Relaxed surfaces of SrNi2As2 (I4/mmm)

Miller indices refer to the conventional cell with roughly a = 4.1 Å, c = 10.4 Å. A slab's termination, or an adsorbate's site, needn't be the most stable one. Unless it was free, the lattice is the bulk crystal's, which may come from another functional.

A (103) slab (8 As, 8 Ni and 4 Sr atoms), relaxed in RPBE:
20
Lattice="4.1799 0 0 -2.09 8.3331 0 0 0 25.0366" pbc="T T F"
Ni 2.09 1.769 8.201
As 0 7.755 8.295
As 0 2.728 8.37
Sr 2.09 5.291 8.498
Ni 0 0.371 8.916
Ni 0 6.866 10.571
As 0 4.547 10.926
Sr 2.09 2.006 11.169
As 2.09 7.765 11.193
Ni 2.09 5.417 11.784
Ni 0 3.857 13.252
As 0 1.51 13.844
Sr 0 7.268 13.867
As 2.09 4.727 14.111
Ni 2.09 2.408 14.465
Ni 0 0.57 16.12
Sr 0 3.984 16.538
As 2.09 1.519 16.742
As 2.09 6.546 16.666
Ni 0 7.505 16.835

A (103) slab with H added as an adsorbate (16 As, 1 H, 16 Ni and 8 Sr atoms), relaxed in RPBE with the first 20 atoms held:
41
Lattice="8.3598 0 0 -2.09 8.3331 0 0 0 25.0366" pbc="T T F"
Ni 2.09 1.769 6.951
Ni 6.27 1.769 6.951
As 0 7.755 7.045
As 4.18 7.755 7.045
As 0 2.728 7.12
As 4.18 2.728 7.12
Sr 2.09 5.291 7.248
Sr 6.27 5.291 7.248
Ni 0 0.371 7.666
Ni 4.18 0.371 7.666
Ni 0 6.866 9.321
Ni 4.18 6.866 9.321
As 0 4.547 9.676
As 4.18 4.547 9.676
Sr 2.09 2.006 9.919
Sr 6.27 2.006 9.919
As 2.09 7.765 9.943
As 6.27 7.765 9.943
Ni 2.09 5.417 10.534
Ni 6.27 5.417 10.534
Ni -0.03 3.842 12.01
Ni 4.177 3.848 11.986
As -0.097 1.498 12.609
As 4.084 1.509 12.607
Sr 4.16 7.272 12.587
Sr -0.001 7.254 12.657
As 2.075 4.68 12.84
As 6.252 4.76 12.851
Ni 6.162 2.439 13.184
Ni 1.965 2.369 13.273
Ni 0.114 0.513 14.856
Ni 4.224 0.531 14.86
Sr 0.026 4.009 15.342
Sr 4.179 3.956 15.288
As 6.342 1.502 15.404
As 2.179 6.539 15.377
As 6.275 6.509 15.378
As 2.155 1.477 15.546
Ni 4.239 7.529 15.595
Ni 0.045 7.4 15.823
H 0.042 6.288 16.857

A (103) slab with H added as an adsorbate (16 As, 1 H, 16 Ni and 8 Sr atoms), relaxed in RPBE with the first 20 atoms held:
41
Lattice="8.3598 0 0 -2.09 8.3331 0 0 0 25.0366" pbc="T T F"
Ni 2.09 1.769 6.951
Ni 6.27 1.769 6.951
As 0 7.755 7.045
As 4.18 7.755 7.045
As 0 2.728 7.12
As 4.18 2.728 7.12
Sr 2.09 5.291 7.248
Sr 6.27 5.291 7.248
Ni 0 0.371 7.666
Ni 4.18 0.371 7.666
Ni 0 6.866 9.321
Ni 4.18 6.866 9.321
As 0 4.547 9.676
As 4.18 4.547 9.676
Sr 2.09 2.006 9.919
Sr 6.27 2.006 9.919
As 2.09 7.765 9.943
As 6.27 7.765 9.943
Ni 2.09 5.417 10.534
Ni 6.27 5.417 10.534
Ni 4.167 3.837 11.993
Ni -0.02 3.859 11.998
As 0.111 1.517 12.597
As 4.296 1.5 12.628
Sr -0.006 7.268 12.611
Sr 4.182 7.263 12.589
As 2.08 4.718 12.856
As 6.255 4.708 12.855
Ni 2.224 2.395 13.212
Ni 6.407 2.393 13.243
Ni 8.191 0.55 14.846
Ni 3.982 0.578 14.991
As 1.985 6.418 15.226
Sr -0.109 4.011 15.308
Sr 4.145 3.959 15.288
As 6.166 6.538 15.42
As 6.124 1.486 15.494
As 1.856 1.605 15.467
Ni 4.039 7.46 15.5
Ni -0.093 7.566 15.649
H 1.17 8.235 16.359

A (103) slab (16 As, 16 Ni and 8 Sr atoms), relaxed in RPBE with the first 20 atoms held:
40
Lattice="8.3598 0 0 -2.09 8.3331 0 0 0 25.0366" pbc="T T F"
Ni 2.09 1.769 6.951
Ni 6.27 1.769 6.951
As 0 7.755 7.045
As 4.18 7.755 7.045
As 0 2.728 7.12
As 4.18 2.728 7.12
Sr 2.09 5.291 7.248
Sr 6.27 5.291 7.248
Ni 0 0.371 7.666
Ni 4.18 0.371 7.666
Ni 0 6.866 9.321
Ni 4.18 6.866 9.321
As 0 4.547 9.676
As 4.18 4.547 9.676
Sr 2.09 2.006 9.919
Sr 6.27 2.006 9.919
As 2.09 7.765 9.943
As 6.27 7.765 9.943
Ni 2.09 5.417 10.534
Ni 6.27 5.417 10.534
Ni 0.007 3.848 11.994
Ni 4.188 3.849 11.995
As 0.118 1.512 12.597
As 4.298 1.512 12.596
Sr 0.008 7.261 12.617
Sr 4.187 7.26 12.619
As 2.097 4.717 12.856
As 6.278 4.715 12.857
Ni 2.235 2.404 13.237
Ni 6.414 2.402 13.238
Ni -0.132 0.595 14.857
Ni 4.048 0.597 14.856
Sr -0.033 4.02 15.294
Sr 4.142 4.021 15.295
As 1.99 6.576 15.441
As 6.169 6.575 15.444
As 1.968 1.542 15.492
As 6.149 1.543 15.492
Ni -0.107 7.536 15.578
Ni 4.073 7.537 15.582

A (103) slab with S added as an adsorbate (16 As, 16 Ni, 1 S and 8 Sr atoms), relaxed in RPBE with the first 20 atoms held:
41
Lattice="8.3598 0 0 -2.09 8.3331 0 0 0 25.0366" pbc="T T F"
Ni 2.09 1.769 6.951
Ni 6.27 1.769 6.951
As 0 7.755 7.045
As 4.18 7.755 7.045
As 0 2.728 7.12
As 4.18 2.728 7.12
Sr 2.09 5.291 7.248
Sr 6.27 5.291 7.248
Ni 0 0.371 7.666
Ni 4.18 0.371 7.666
Ni 0 6.866 9.321
Ni 4.18 6.866 9.321
As 0 4.547 9.676
As 4.18 4.547 9.676
Sr 2.09 2.006 9.919
Sr 6.27 2.006 9.919
As 2.09 7.765 9.943
As 6.27 7.765 9.943
Ni 2.09 5.417 10.534
Ni 6.27 5.417 10.534
Ni -0.013 3.858 12.007
Ni 4.146 3.857 12.021
As -0.121 1.516 12.532
As 4.052 1.518 12.58
Sr 4.176 7.225 12.568
Sr -0.004 7.253 12.578
As 2.07 4.722 12.868
As 6.255 4.711 12.873
Ni 1.927 2.414 13.239
Ni 6.116 2.404 13.268
Ni 4.324 0.53 14.789
Ni 0.158 0.573 14.768
As 6.394 6.568 15.294
As 6.405 1.423 15.443
As 2.231 1.5 15.437
Sr 0.035 4.008 15.447
As 2.189 6.517 15.383
Sr 4.27 3.997 15.473
Ni 4.295 7.449 15.533
Ni 0.122 7.514 15.525
S 6.353 2.883 17.201
